Relaxed structures from a DFT study of CHF3 adsorbed on fluorinated monoclinic HfO2(-111), with 18.3 F per nm²

They can include metastable forms and reference structures, such as a clean host or a free molecule. Learned potentials proposed many of the starting structures, and made any amorphous part.

A slab (CF51HHf36O48), relaxed in r2SCAN+rVV10 with the first 48 atoms held:
137
Lattice="11.8704 0 0 -4.9449 11.0328 0 0 0 28" pbc="T T F"
F 9.338 1.95 5.002
F 3.736 5.632 5
F -1.868 9.308 5
F 6.496 1.331 5.55
F 0.893 5.012 5.549
F 7.156 8.689 5.55
F 2.478 2.905 5.79
F 8.741 6.584 5.793
F 3.136 10.257 5.793
F -0.059 2.375 5.91
F 6.208 6.051 5.912
F 0.603 9.726 5.913
F 7.902 3.656 6.112
F 2.297 7.333 6.113
F -3.308 11.009 6.113
F 10.588 0.273 6.436
F 4.982 3.952 6.436
F -0.624 7.63 6.437
O 4.238 0.622 6.831
Hf 9.644 2.478 6.787
O -1.368 4.301 6.831
Hf 4.039 6.155 6.787
O 4.898 7.978 6.832
Hf -1.566 9.832 6.787
Hf 6.326 0.195 7.047
Hf 0.721 3.875 7.045
Hf 6.986 7.552 7.046
Hf 3.796 2.488 7.232
Hf -1.809 6.166 7.234
Hf 4.457 9.844 7.234
F 8.348 0.873 7.5
F 2.743 4.551 7.499
F -2.862 8.229 7.502
Hf 0.484 0.349 7.714
Hf 6.749 4.027 7.713
Hf 1.143 7.705 7.713
F 1.806 2.053 7.871
O 5.873 2.157 7.941
F 8.072 5.729 7.873
O 0.267 5.835 7.941
F 2.467 9.407 7.875
O 6.533 9.512 7.942
O -0.677 2.062 8.205
O 5.588 5.74 8.205
O -0.017 9.419 8.206
O 8.494 3.226 8.455
O 2.889 6.904 8.455
O -2.716 10.583 8.455
O 3.811 2.912 9.18
O -1.793 6.588 9.17
O 4.472 10.273 9.168
O 6.597 0.209 9.481
O 1.003 3.881 9.491
O 7.26 7.554 9.473
O 0.212 0.253 9.815
O 6.475 3.928 9.817
O 0.872 7.602 9.815
Hf 5.499 1.977 10.102
Hf -0.101 5.65 10.092
Hf 6.164 9.325 10.085
O 4.21 0.421 10.282
Hf -0.289 2.313 10.3
O -1.394 4.098 10.268
Hf 5.973 5.989 10.294
O 4.868 7.774 10.254
Hf 0.367 9.667 10.293
O 9.635 1.686 10.539
Hf 8.531 3.471 10.514
O 4.026 5.362 10.537
Hf 2.927 7.15 10.509
O -1.581 9.039 10.525
Hf -2.683 10.822 10.511
Hf 8.345 0.131 10.71
Hf 2.746 3.803 10.736
Hf -2.867 7.487 10.711
O 1.768 1.845 10.994
O 8.027 5.53 10.984
O 2.414 9.21 10.979
O 7.249 1.905 11.336
O 1.643 5.576 11.35
O -3.971 9.255 11.323
O -1.174 6.548 11.632
O 5.091 10.211 11.632
O 4.432 2.865 11.675
O 6.009 6.254 12.345
O 0.387 9.891 12.35
O -0.25 2.567 12.351
O 2.633 0.012 12.605
O 8.907 3.727 12.611
O 3.32 7.427 12.591
O 3.031 10.967 12.842
F 0.163 0.051 12.93
O 2.367 3.606 12.884
F 6.429 3.75 12.928
O -3.239 7.307 12.851
F 0.831 7.402 12.941
Hf 1.489 1.749 13.086
Hf 7.755 5.445 13.079
Hf 2.15 9.113 13.082
F 5.519 1.189 13.296
F -0.135 4.915 13.307
F 6.157 8.579 13.317
Hf 4.465 3.29 13.624
Hf -1.172 6.967 13.575
Hf 5.102 10.632 13.569
Hf 7.544 1.896 13.741
Hf 1.908 5.579 13.728
Hf -3.686 9.268 13.757
O 9.636 1.474 13.927
O 3.996 5.168 13.908
Hf -1.403 3.307 14.045
Hf 4.851 6.988 14.023
O -1.604 8.836 13.978
Hf -0.746 10.653 14.018
F 3.288 1.765 14.326
F -2.371 5.512 14.381
F 3.908 9.178 14.382
F 0.342 2.118 14.694
F 6.587 5.78 14.684
F 0.999 9.487 14.689
F 8.372 3.355 14.921
F 2.702 7.059 14.887
F -2.897 10.749 14.916
F 5.916 2.786 14.969
F 0.126 6.587 15.027
F 6.435 10.227 15.012
F 7.436 0.717 15.229
F 1.631 4.476 15.225
F 8.013 8.112 15.245
F 4.534 0.168 15.812
F -1.083 3.832 15.827
F 5.159 7.482 15.818
F 3.892 3.654 16.131
H 4.565 2.018 17.116
F 2.567 2.188 17.05
C 3.76 2.748 17.18
F 3.799 3.463 18.29

A slab (CF51HHf36O48), relaxed in r2SCAN+rVV10 with the first 48 atoms held:
137
Lattice="11.8704 0 0 -4.9449 11.0328 0 0 0 28" pbc="T T F"
F 9.338 1.95 5.002
F 3.736 5.632 5
F -1.868 9.308 5
F 6.496 1.331 5.55
F 0.893 5.012 5.549
F 7.156 8.689 5.55
F 2.478 2.905 5.79
F 8.741 6.584 5.793
F 3.136 10.257 5.793
F -0.059 2.375 5.91
F 6.208 6.051 5.912
F 0.603 9.726 5.913
F 7.902 3.656 6.112
F 2.297 7.333 6.113
F -3.308 11.009 6.113
F 10.588 0.273 6.436
F 4.982 3.952 6.436
F -0.624 7.63 6.437
O 4.238 0.622 6.831
Hf 9.644 2.478 6.787
O -1.368 4.301 6.831
Hf 4.039 6.155 6.787
O 4.898 7.978 6.832
Hf -1.566 9.832 6.787
Hf 6.326 0.195 7.047
Hf 0.721 3.875 7.045
Hf 6.986 7.552 7.046
Hf 3.796 2.488 7.232
Hf -1.809 6.166 7.234
Hf 4.457 9.844 7.234
F 8.348 0.873 7.5
F 2.743 4.551 7.499
F -2.862 8.229 7.502
Hf 0.484 0.349 7.714
Hf 6.749 4.027 7.713
Hf 1.143 7.705 7.713
F 1.806 2.053 7.871
O 5.873 2.157 7.941
F 8.072 5.729 7.873
O 0.267 5.835 7.941
F 2.467 9.407 7.875
O 6.533 9.512 7.942
O -0.677 2.062 8.205
O 5.588 5.74 8.205
O -0.017 9.419 8.206
O 8.494 3.226 8.455
O 2.889 6.904 8.455
O -2.716 10.583 8.455
O 3.809 2.912 9.174
O -1.792 6.593 9.169
O 4.473 10.264 9.177
O 6.607 0.21 9.494
O 0.997 3.882 9.485
O 7.262 7.554 9.479
O 0.209 0.25 9.817
O 6.48 3.925 9.817
O 0.871 7.608 9.816
Hf 5.485 1.983 10.109
Hf -0.096 5.649 10.088
Hf 6.169 9.325 10.096
O 4.205 0.421 10.261
Hf -0.29 2.314 10.297
O -1.4 4.099 10.259
Hf 5.97 5.986 10.292
O 4.875 7.774 10.276
Hf 0.372 9.675 10.306
O 9.625 1.681 10.537
Hf 8.536 3.473 10.498
O 4.021 5.366 10.515
Hf 2.922 7.149 10.512
O -1.569 9.039 10.55
Hf -2.679 10.825 10.517
Hf 8.351 0.112 10.719
Hf 2.753 3.808 10.732
Hf -2.862 7.483 10.712
O 1.761 1.851 10.981
O 8.027 5.524 10.989
O 2.421 9.206 10.993
O 1.636 5.583 11.341
O -3.959 9.253 11.328
O 7.241 1.901 11.36
O -1.181 6.527 11.632
O 4.447 2.882 11.657
O 5.099 10.207 11.658
O -0.264 2.584 12.341
O 5.983 6.177 12.348
O 0.433 9.988 12.356
O 2.638 0.048 12.609
O 8.876 3.692 12.606
O 3.296 7.394 12.588
O -3.242 7.284 12.849
F 0.171 0.066 12.912
O 2.349 3.628 12.863
F 0.797 7.439 12.914
O 3.052 10.958 12.878
Hf 1.479 1.766 13.069
F 6.42 3.691 13.134
Hf 7.736 5.43 13.083
Hf 2.147 9.104 13.1
F -0.126 4.903 13.316
F 6.191 8.534 13.294
F 5.488 1.322 13.428
Hf 7.616 1.906 13.608
Hf -1.183 6.963 13.568
Hf 5.146 10.623 13.603
Hf 4.382 3.311 13.66
Hf 1.897 5.615 13.74
Hf -3.654 9.254 13.752
O 9.658 1.473 13.897
O -1.56 8.848 13.9
O 3.953 5.211 13.955
Hf 4.849 6.995 14.032
Hf -1.405 3.318 14.056
Hf -0.739 10.693 14.055
F 3.957 9.128 14.323
F 3.187 1.803 14.382
F -2.361 5.474 14.364
F 0.324 2.122 14.685
F 6.617 5.872 14.692
F 1.006 9.514 14.698
F 8.344 3.337 14.906
F 2.629 7.153 14.866
F -2.836 10.699 14.932
F 0.141 6.561 15.007
F 6.569 10.152 14.963
F 7.232 0.951 15.205
F 1.736 4.466 15.237
F 8.13 8.077 15.238
F 5.352 3.115 15.302
F -1.09 3.814 15.846
F 5.109 7.479 15.838
F 4.507 0.138 15.854
F 4.521 10.976 16.238
F 2.954 9.586 16.852
C 3.639 10.65 17.252
H 7.935 0.47 17.439
F 4.374 10.33 18.305

A slab (CF51HHf36O48), relaxed in r2SCAN+rVV10 with the first 48 atoms held:
137
Lattice="11.8704 0 0 -4.9449 11.0328 0 0 0 28" pbc="T T F"
F 9.338 1.95 5.002
F 3.736 5.632 5
F -1.868 9.308 5
F 6.496 1.331 5.55
F 0.893 5.012 5.549
F 7.156 8.689 5.55
F 2.478 2.905 5.79
F 8.741 6.584 5.793
F 3.136 10.257 5.793
F -0.059 2.375 5.91
F 6.208 6.051 5.912
F 0.603 9.726 5.913
F 7.902 3.656 6.112
F 2.297 7.333 6.113
F -3.308 11.009 6.113
F 10.588 0.273 6.436
F 4.982 3.952 6.436
F -0.624 7.63 6.437
O 4.238 0.622 6.831
Hf 9.644 2.478 6.787
O -1.368 4.301 6.831
Hf 4.039 6.155 6.787
O 4.898 7.978 6.832
Hf -1.566 9.832 6.787
Hf 6.326 0.195 7.047
Hf 0.721 3.875 7.045
Hf 6.986 7.552 7.046
Hf 3.796 2.488 7.232
Hf -1.809 6.166 7.234
Hf 4.457 9.844 7.234
F 8.348 0.873 7.5
F 2.743 4.551 7.499
F -2.862 8.229 7.502
Hf 0.484 0.349 7.714
Hf 6.749 4.027 7.713
Hf 1.143 7.705 7.713
F 1.806 2.053 7.871
O 5.873 2.157 7.941
F 8.072 5.729 7.873
O 0.267 5.835 7.941
F 2.467 9.407 7.875
O 6.533 9.512 7.942
O -0.677 2.062 8.205
O 5.588 5.74 8.205
O -0.017 9.419 8.206
O 8.494 3.226 8.455
O 2.889 6.904 8.455
O -2.716 10.583 8.455
O 3.811 2.911 9.18
O -1.793 6.588 9.17
O 4.472 10.273 9.168
O 6.597 0.209 9.481
O 1.003 3.881 9.491
O 7.26 7.554 9.473
O 0.212 0.253 9.815
O 6.475 3.928 9.817
O 0.872 7.602 9.815
Hf 5.499 1.977 10.102
Hf -0.101 5.65 10.092
Hf 6.163 9.325 10.085
O 4.21 0.421 10.282
Hf -0.289 2.313 10.3
O -1.394 4.098 10.268
Hf 5.972 5.989 10.294
O 4.868 7.774 10.254
Hf 0.367 9.667 10.293
O 9.635 1.685 10.539
Hf 8.531 3.471 10.513
O 4.026 5.361 10.537
Hf 2.926 7.149 10.509
O -1.581 9.038 10.525
Hf -2.684 10.821 10.511
Hf 8.345 0.131 10.711
Hf 2.746 3.803 10.737
Hf -2.867 7.487 10.711
O 1.768 1.845 10.994
O 8.026 5.53 10.984
O 2.414 9.21 10.979
O 7.249 1.905 11.336
O -3.971 9.255 11.323
O 1.643 5.576 11.35
O -1.175 6.548 11.631
O 5.091 10.211 11.632
O 4.432 2.865 11.675
O 6.008 6.253 12.345
O 0.387 9.89 12.35
O -0.25 2.567 12.351
O 2.632 0.011 12.606
O 8.908 3.727 12.61
O 3.319 7.426 12.592
O 3.03 10.967 12.843
F 0.162 0.051 12.931
O 2.367 3.605 12.884
F 6.429 3.749 12.93
O -3.24 7.307 12.851
F 0.831 7.402 12.94
Hf 1.488 1.748 13.086
Hf 7.755 5.445 13.079
Hf 2.149 9.113 13.082
F 5.519 1.189 13.296
F -0.136 4.915 13.307
F 6.157 8.578 13.317
Hf 4.465 3.289 13.624
Hf -1.172 6.967 13.575
Hf 5.101 10.632 13.57
Hf 7.543 1.895 13.742
Hf 1.908 5.579 13.727
Hf -3.687 9.267 13.756
O 9.636 1.474 13.927
O 3.996 5.167 13.91
Hf -1.404 3.307 14.044
Hf 4.85 6.988 14.023
O -1.604 8.836 13.979
Hf -0.746 10.653 14.018
F 3.288 1.764 14.325
F -2.371 5.512 14.381
F 3.908 9.177 14.382
F 0.341 2.118 14.694
F 6.587 5.78 14.684
F 0.999 9.487 14.689
F 8.371 3.355 14.921
F 2.701 7.058 14.887
F -2.898 10.749 14.916
F 5.913 2.786 14.97
F 0.124 6.588 15.027
F 6.434 10.227 15.012
F 7.435 0.716 15.229
F 1.63 4.477 15.226
F 8.012 8.112 15.245
F 4.532 0.166 15.813
F -1.084 3.831 15.827
F 5.158 7.482 15.818
F 3.884 3.647 16.134
F 2.549 2.176 17.035
H 4.545 2.016 17.136
C 3.737 2.743 17.183
F 3.753 3.461 18.292
